Relaxed structures: I4/m Ti4O5(001) on Im-3m Mo(100)

1 cell of Ti4O5(001) on 4 of Mo(100), with [010] along [001]; the film is strained by −4.4% and −4.4% in the plane and +3.4% along its normal. The learned potential PET-MAD placed the film on the substrate, for up to three pairs of terminations. DFT then relaxed up to 6 Å on each side of the interface, with the rest of the substrate held and the rest of the film rigid, and the same atoms of each slab alone.

The interface (32 Mo, 30 O and 24 Ti atoms), relaxed in r2SCAN+rVV10:
86
Lattice="6.2976 0 0 0 6.2976 0 0 0 38.4" pbc="T T F"
Mo 1.584 1.579 6.988
Mo 4.733 1.579 6.988
Mo 1.584 4.728 6.988
Mo 4.733 4.728 6.988
Mo 0.003 0 8.341
Mo 3.152 0 8.341
Mo 0.003 3.149 8.341
Mo 3.152 3.149 8.341
Mo 1.577 1.576 10.001
Mo 4.725 1.576 10.001
Mo 1.577 4.724 10.001
Mo 4.725 4.724 10.001
Mo 0 0 11.534
Mo 3.149 0 11.534
Mo 0 3.149 11.534
Mo 3.149 3.149 11.534
Mo 1.571 1.575 13.136
Mo 4.723 1.574 13.147
Mo 1.57 4.724 13.142
Mo 4.722 4.722 13.144
Mo 3.142 0.003 14.646
Mo 3.15 3.148 14.666
Mo 6.295 3.136 14.655
Mo 6.291 6.286 14.687
Mo 1.572 1.578 16.274
Mo 4.727 1.581 16.306
Mo 1.556 4.726 16.268
Mo 4.721 4.728 16.287
Mo 0.025 3.153 17.703
Mo 3.133 6.293 17.661
Mo 3.16 3.164 17.755
Mo 6.257 6.254 17.857
Ti 1.792 1.574 19.411
Ti 4.957 1.733 19.66
O 5.59 6.017 19.923
Ti 0.196 4.215 20.044
Ti 3.644 5.452 19.985
O 4.603 3.639 20.646
O 3.259 0.987 20.709
O 0.509 2.274 20.735
O 1.945 4.76 20.766
Ti 4.366 3.582 22.551
O 1.307 0.331 22.708
Ti 3.249 1.069 22.713
O 5.094 1.666 22.709
O 2.517 2.875 22.699
Ti 1.874 4.768 22.66
Ti 0.644 2.162 22.75
O 6.293 4.132 22.823
O 3.781 5.454 22.816
Ti 1.2 0.434 24.744
O 4.416 3.465 24.712
Ti 5.035 1.586 24.775
O 1.955 4.782 24.777
O 5.674 6.059 24.826
O 3.11 1.009 24.863
O 0.652 2.352 24.919
Ti 0.043 4.238 24.891
Ti 3.854 5.366 24.948
O 1.186 0.326 26.829
Ti 4.362 3.641 26.782
Ti 1.938 4.792 26.843
O 5.037 1.709 26.905
O 2.521 2.925 26.905
Ti 3.112 1.065 27.001
O 0.009 4.15 27.007
Ti 0.698 2.212 27.061
O 3.861 5.532 27.075
O 4.401 3.53 28.926
Ti 1.266 0.513 28.956
O 1.951 4.866 28.994
O 3.203 1.094 29.061
Ti 5.136 1.704 29.131
O 0.807 2.445 29.052
O 5.719 6.126 29.069
Ti 0.016 4.268 29.191
Ti 3.884 5.422 29.225
Ti 3.321 1.101 31.018
Ti 0.681 2.3 30.997
Ti 4.513 3.729 30.994
Ti 1.929 4.869 30.993
O 1.393 0.467 31.147
O 5.13 1.758 31.274
O 0.104 4.226 31.334
O 2.593 2.985 31.358
O 3.816 5.553 31.363

The strained slab of I4/m Ti4O5(001) alone (30 O and 24 Ti atoms), relaxed in r2SCAN+rVV10:
54
Lattice="6.2976 0 0 0 6.2976 0 0 0 24" pbc="T T F"
O 5.995 6.072 6.401
O 3.404 1.032 6.534
O 2.297 4.809 6.493
O 0.877 2.26 6.611
O 4.823 3.574 6.598
Ti 5.233 1.653 6.845
Ti 0.471 4.193 6.832
Ti 1.58 0.407 6.853
Ti 4.112 5.414 6.851
Ti 2.157 4.783 8.627
Ti 3.553 1.076 8.655
Ti 1.002 2.364 8.685
Ti 4.699 3.526 8.676
O 2.849 2.927 8.838
O 1.591 0.427 8.854
O 5.464 1.603 8.886
O 0.247 4.267 8.892
O 4.092 5.446 8.884
O 4.721 3.509 10.815
O 2.243 4.837 10.834
Ti 1.541 0.467 10.938
O 3.439 1.044 10.899
O 0.93 2.37 10.939
O 5.986 6.095 10.943
Ti 5.32 1.618 10.973
Ti 0.338 4.277 11.028
Ti 4.145 5.393 11.074
O 1.519 0.359 12.936
Ti 4.694 3.673 12.889
Ti 2.27 4.824 12.95
O 5.37 1.741 13.012
O 2.853 2.958 13.013
Ti 3.445 1.097 13.108
O 0.342 4.183 13.114
Ti 1.03 2.245 13.168
O 4.194 5.565 13.182
O 4.734 3.562 15.033
Ti 1.599 0.546 15.063
O 2.284 4.898 15.101
O 3.536 1.126 15.168
Ti 5.469 1.736 15.238
O 1.14 2.478 15.159
O 6.052 6.159 15.176
Ti 0.349 4.301 15.298
Ti 4.217 5.454 15.332
Ti 3.654 1.134 17.125
Ti 1.013 2.333 17.104
Ti 4.846 3.762 17.102
Ti 2.262 4.901 17.1
O 1.726 0.499 17.254
O 5.463 1.791 17.382
O 0.437 4.258 17.441
O 2.926 3.018 17.465
O 4.149 5.585 17.47
